Relaxed point defects in Al4SiC4 (P63mc)

Each is one defect in a periodic cell, named by the atoms that it adds and removes. Nearby atoms may have rearranged, and its site needn't be the most stable one. Unless it was free, the lattice is the bulk crystal's, which may come from another functional.

One interstitial Zn atom (Al56C56Si14Zn, charge +2), relaxed in HSE06:
127
Lattice="-6.5521 -5.6743 0 -8.1901 2.8371 0 -1.638 2.8371 -21.687" pbc="T T T"
Al -11.469 -0.939 -19.922
Al -8.19 -0.94 -19.922
Al -13.106 1.896 -19.931
Al -9.831 1.897 -19.925
Al -6.554 1.895 -19.925
Al -3.278 1.895 -19.921
Al -8.191 4.735 -19.925
C -8.193 -2.833 -19.596
C -13.108 0.006 -19.593
C -9.831 0.004 -19.597
C -6.553 0.003 -19.594
C -11.471 2.839 -19.594
C -8.193 2.841 -19.601
C -4.918 2.841 -19.597
Si -8.196 2.847 -17.754
Si -8.195 -2.829 -17.747
Si -13.11 0.013 -17.742
Si -9.833 0.01 -17.748
Si -6.554 0.007 -17.743
Si -11.475 2.844 -17.743
Si -4.921 2.845 -17.749
C -14.742 -0.938 -17.152
C -11.464 -0.936 -17.155
C -8.189 -0.934 -17.154
C -9.825 1.903 -17.151
C -6.554 1.904 -17.153
C -3.275 1.903 -17.154
C -13.103 1.902 -17.128
Al -14.729 -0.974 -15.216
Al -11.47 -0.965 -15.222
Al -8.194 -0.921 -15.221
Al -4.907 -0.943 -15.173
Al -9.8 1.917 -15.215
Al -6.577 1.902 -15.217
Al -3.247 1.892 -15.221
C -8.215 -2.855 -14.211
C -13.104 -0.009 -14.178
C -9.799 -0.019 -14.211
C -6.554 0.008 -14.179
C -3.265 0.003 -14.178
C -8.188 2.836 -14.186
C -4.912 2.868 -14.211
Al -6.694 -1.978 -13.263
Al -11.322 0.856 -13.262
Al -4.919 1.11 -13.263
Al -13.119 -1.881 -13.179
Al -9.829 -1.897 -13.187
Al -8.172 0.947 -13.18
Al -9.835 3.762 -13.179
Zn -4.91 -0.95 -11.966
C -13.084 -1.968 -11.258
C -9.824 -1.901 -11.259
C -6.522 -1.879 -11.283
C -11.492 0.95 -11.277
C -4.909 0.909 -11.28
C -8.256 0.957 -11.26
C -1.583 0.986 -11.259
Al -8.169 -2.817 -10.874
Al -9.853 -0.01 -10.873
Al -8.185 2.829 -10.867
Al -4.894 2.806 -10.873
Al -13.102 -0.156 -10.758
Al -6.676 0.073 -10.757
Al -3.141 0.066 -10.758
Al -9.825 -1.896 -9.04
Al -13.09 -1.949 -8.945
Al -6.541 -1.888 -8.927
Al -11.474 0.944 -8.937
Al -4.908 0.932 -8.927
Al -8.241 0.956 -8.945
Al -1.595 0.979 -8.946
C -11.44 -2.856 -8.717
C -8.181 -2.813 -8.718
C -13.103 -0.028 -8.713
C -9.851 -0.015 -8.717
C -6.568 0.013 -8.713
C -3.249 0.007 -8.714
C -8.187 2.833 -8.692
Si -4.908 -2.857 -6.83
Si -11.443 -2.843 -6.839
Si -8.191 -2.83 -6.839
Si -9.832 -0.022 -6.839
Si -6.556 -0.001 -6.829
Si -3.259 -0.003 -6.83
Si -8.185 2.83 -6.825
C -13.097 -1.905 -6.281
C -9.828 -1.901 -6.272
C -6.551 -1.898 -6.291
C -11.469 0.937 -6.291
C -8.198 0.933 -6.281
C -4.913 0.935 -6.293
C -1.638 0.945 -6.281
Al -13.104 -1.897 -4.307
Al -9.832 -1.893 -4.302
Al -6.555 -1.893 -4.312
Al -3.279 -1.893 -4.312
Al -8.199 0.943 -4.307
Al -4.918 0.945 -4.313
Al -1.641 0.949 -4.307
C -11.467 -2.839 -3.363
C -8.188 -2.835 -3.363
C -4.914 -2.836 -3.369
C -9.831 0.002 -3.362
C -6.553 0.001 -3.369
C -3.277 0.001 -3.369
C -8.191 2.838 -3.366
Al -9.827 -3.781 -2.327
Al -6.548 -3.778 -2.328
Al -11.463 -0.941 -2.329
Al -8.185 -0.944 -2.327
Al -4.911 -0.941 -2.329
Al -1.636 -0.941 -2.328
Al -6.549 1.894 -2.328
C -9.83 -3.775 -0.431
C -6.553 -3.774 -0.432
C -11.468 -0.937 -0.433
C -8.192 -0.938 -0.432
C -4.916 -0.937 -0.433
C -1.64 -0.937 -0.432
C -6.554 1.9 -0.432
Al -11.469 -2.83 -0.076
Al -8.193 -2.831 -0.072
Al -4.917 -2.83 -0.075
Al -9.831 0.008 -0.075
Al -6.555 0.007 -0.072
Al -3.279 0.007 -0.071
Al -8.194 2.844 -0.072

One interstitial Zn atom (Al56C56Si14Zn, charge +1, atomic moments summing to 0.3 μB), relaxed in HSE06:
127
Lattice="-6.5521 -5.6743 0 -8.1901 2.8371 0 -1.638 2.8371 -21.687" pbc="T T T"
Al -11.467 -0.936 -19.909
Al -8.187 -0.937 -19.909
Al -13.103 1.9 -19.915
Al -9.829 1.9 -19.913
Al -6.551 1.899 -19.911
Al -3.275 1.898 -19.909
Al -8.188 4.739 -19.913
C -8.19 -2.83 -19.597
C -13.105 0.009 -19.588
C -9.828 0.008 -19.598
C -6.55 0.007 -19.589
C -11.468 2.843 -19.59
C -8.191 2.845 -19.599
C -4.914 2.845 -19.597
Si -8.192 -2.821 -17.742
Si -13.105 0.019 -17.73
Si -9.831 0.013 -17.743
Si -6.547 0.012 -17.731
Si -11.472 2.848 -17.732
Si -4.915 2.849 -17.741
Si -8.193 2.854 -17.746
C -14.743 -0.931 -17.153
C -11.458 -0.934 -17.158
C -8.186 -0.93 -17.162
C -9.817 1.904 -17.157
C -6.55 1.914 -17.156
C -3.269 1.91 -17.158
C -13.098 1.907 -17.12
Al -14.711 -0.973 -15.205
Al -11.484 -0.974 -15.214
Al -8.196 -0.901 -15.218
Al -4.906 -0.943 -15.152
Al -9.794 1.926 -15.209
Al -6.588 1.9 -15.209
Al -3.231 1.892 -15.214
C -8.209 -2.834 -14.206
C -13.1 -0.047 -14.223
C -9.811 -0.008 -14.211
C -6.583 0.021 -14.217
C -3.23 0.014 -14.218
C -8.185 2.844 -14.178
C -4.904 2.846 -14.219
Al -6.654 -1.956 -13.274
Al -11.369 0.872 -13.272
Al -4.916 1.062 -13.268
Al -13.108 -1.893 -13.191
Al -9.835 -1.896 -13.202
Al -8.176 0.947 -13.196
Al -9.831 3.777 -13.195
Zn -4.916 -0.952 -11.983
C -13.088 -1.973 -11.258
C -9.828 -1.906 -11.263
C -6.529 -1.887 -11.261
C -11.497 0.942 -11.257
C -4.913 0.908 -11.255
C -8.262 0.951 -11.263
C -1.588 0.979 -11.262
Al -8.174 -2.822 -10.897
Al -9.861 -0.015 -10.898
Al -8.189 2.824 -10.887
Al -4.896 2.802 -10.893
Al -13.107 -0.158 -10.768
Al -6.678 0.067 -10.766
Al -3.147 0.057 -10.767
Al -9.828 -1.9 -9.059
Al -13.092 -1.955 -8.97
Al -6.548 -1.893 -8.97
Al -11.475 0.937 -8.974
Al -4.912 0.931 -8.97
Al -8.248 0.952 -8.969
Al -1.598 0.976 -8.971
C -11.442 -2.858 -8.71
C -8.187 -2.818 -8.711
C -13.108 -0.034 -8.712
C -9.853 -0.02 -8.709
C -6.574 0.009 -8.713
C -3.251 0.003 -8.713
C -8.19 2.829 -8.692
Si -4.911 -2.858 -6.836
Si -11.445 -2.847 -6.842
Si -8.194 -2.835 -6.842
Si -9.833 -0.026 -6.841
Si -6.556 -0.005 -6.836
Si -3.263 -0.008 -6.837
Si -8.186 2.826 -6.829
C -13.101 -1.907 -6.273
C -9.829 -1.905 -6.261
C -6.553 -1.901 -6.282
C -11.471 0.934 -6.282
C -8.199 0.929 -6.273
C -4.915 0.931 -6.283
C -1.64 0.939 -6.273
Al -13.106 -1.896 -4.306
Al -9.832 -1.894 -4.299
Al -6.556 -1.894 -4.311
Al -3.282 -1.893 -4.31
Al -8.198 0.942 -4.306
Al -4.919 0.944 -4.311
Al -1.642 0.947 -4.306
C -11.468 -2.838 -3.352
C -8.189 -2.836 -3.353
C -4.914 -2.836 -3.357
C -9.832 0.002 -3.352
C -6.553 0 -3.358
C -3.278 0.002 -3.358
C -8.191 2.837 -3.356
Al -9.826 -3.78 -2.321
Al -6.548 -3.778 -2.323
Al -11.463 -0.939 -2.322
Al -8.185 -0.943 -2.323
Al -4.911 -0.94 -2.324
Al -1.636 -0.941 -2.323
Al -6.549 1.895 -2.323
C -9.828 -3.771 -0.426
C -6.551 -3.772 -0.427
C -11.467 -0.934 -0.425
C -8.19 -0.934 -0.427
C -4.914 -0.934 -0.428
C -1.639 -0.934 -0.427
C -6.552 1.903 -0.427
Al -6.554 -5.664 -0.063
Al -11.468 -2.827 -0.066
Al -8.19 -2.828 -0.062
Al -4.917 -2.826 -0.064
Al -9.829 0.011 -0.066
Al -6.553 0.01 -0.062
Al -3.277 0.011 -0.061

One interstitial Zn atom (Al56C56Si14Zn), relaxed in HSE06:
127
Lattice="-6.5521 -5.6743 0 -8.1901 2.8371 0 -1.638 2.8371 -21.687" pbc="T T T"
Al -11.464 -0.928 -19.888
Al -8.183 -0.93 -19.888
Al -13.1 1.907 -19.894
Al -9.827 1.908 -19.891
Al -6.548 1.906 -19.887
Al -3.272 1.905 -19.888
Al -8.184 4.746 -19.892
C -8.187 -2.824 -19.59
C -13.102 0.017 -19.575
C -9.824 0.015 -19.591
C -6.546 0.014 -19.577
C -11.466 2.85 -19.577
C -8.188 2.853 -19.591
C -4.911 2.853 -19.589
Si -8.188 -2.817 -17.729
Si -13.102 0.027 -17.708
Si -9.822 0.022 -17.731
Si -6.545 0.021 -17.711
Si -11.469 2.858 -17.711
Si -8.19 2.859 -17.732
Si -4.911 2.861 -17.728
C -11.447 -0.923 -17.154
C -8.184 -0.93 -17.159
C -9.812 1.909 -17.154
C -6.543 1.929 -17.151
C -3.266 1.924 -17.153
C -14.742 -0.927 -17.146
C -13.095 1.917 -17.105
Al -14.704 -0.971 -15.19
Al -11.489 -0.978 -15.202
Al -8.199 -0.888 -15.206
Al -9.786 1.928 -15.196
Al -6.594 1.905 -15.195
Al -3.219 1.897 -15.198
Al -4.907 -0.939 -15.117
C -13.096 -0.082 -14.259
C -6.616 0.041 -14.253
C -11.383 2.867 -14.254
C -8.202 -2.816 -14.188
C -9.823 0.001 -14.197
C -4.897 2.83 -14.213
C -8.184 2.851 -14.164
Al -6.609 -1.931 -13.274
Al -11.421 0.892 -13.273
Al -4.916 1.011 -13.265
Al -13.102 -1.899 -13.192
Al -9.84 -1.896 -13.204
Al -8.177 0.948 -13.201
Al -9.831 3.785 -13.2
Zn -4.921 -0.955 -11.995
C -9.833 -1.912 -11.255
C -8.264 0.943 -11.257
C -1.596 0.968 -11.255
C -13.094 -1.976 -11.248
C -6.539 -1.897 -11.229
C -11.499 0.931 -11.228
C -4.918 0.908 -11.223
Al -8.18 -2.831 -10.91
Al -9.865 -0.022 -10.914
Al -8.194 2.817 -10.893
Al -4.901 2.797 -10.903
Al -13.113 -0.157 -10.768
Al -3.158 0.046 -10.768
Al -6.678 0.058 -10.766
Al -9.831 -1.905 -9.064
Al -13.095 -1.961 -8.98
Al -6.558 -1.903 -8.999
Al -11.475 0.926 -9
Al -8.253 0.944 -8.977
Al -4.916 0.93 -8.997
Al -1.603 0.971 -8.979
C -11.446 -2.861 -8.692
C -8.194 -2.827 -8.692
C -13.113 -0.039 -8.7
C -9.854 -0.028 -8.69
C -6.576 0.002 -8.702
C -3.256 -0.005 -8.702
C -8.194 2.822 -8.682
Si -11.449 -2.851 -6.834
Si -4.915 -2.862 -6.832
Si -8.196 -2.841 -6.833
Si -9.837 -0.032 -6.831
Si -6.557 -0.011 -6.832
Si -3.267 -0.015 -6.833
Si -8.19 2.819 -6.822
C -13.107 -1.911 -6.256
C -6.555 -1.905 -6.264
C -11.475 0.929 -6.263
C -8.2 0.924 -6.256
C -4.916 0.926 -6.266
C -1.643 0.932 -6.257
C -9.831 -1.911 -6.24
Al -13.107 -1.895 -4.295
Al -9.833 -1.895 -4.287
Al -6.557 -1.893 -4.299
Al -3.283 -1.893 -4.299
Al -8.198 0.942 -4.295
Al -4.919 0.943 -4.301
Al -1.643 0.946 -4.296
C -11.469 -2.838 -3.333
C -8.189 -2.836 -3.334
C -4.915 -2.835 -3.337
C -9.832 0.003 -3.333
C -6.553 0.002 -3.338
C -3.278 0.002 -3.338
C -8.192 2.839 -3.337
Al -9.825 -3.778 -2.308
Al -6.548 -3.776 -2.309
Al -11.464 -0.937 -2.307
Al -8.184 -0.939 -2.308
Al -4.911 -0.939 -2.309
Al -1.635 -0.939 -2.309
Al -6.548 1.898 -2.308
C -9.826 -3.764 -0.413
C -6.548 -3.765 -0.413
C -11.464 -0.927 -0.411
C -8.188 -0.928 -0.413
C -4.911 -0.928 -0.414
C -1.637 -0.928 -0.414
C -6.549 1.91 -0.413
Al -6.552 -5.658 -0.044
Al -11.465 -2.82 -0.048
Al -8.188 -2.822 -0.044
Al -4.914 -2.819 -0.046
Al -9.827 0.017 -0.047
Al -6.551 0.017 -0.044
Al -3.275 0.017 -0.043
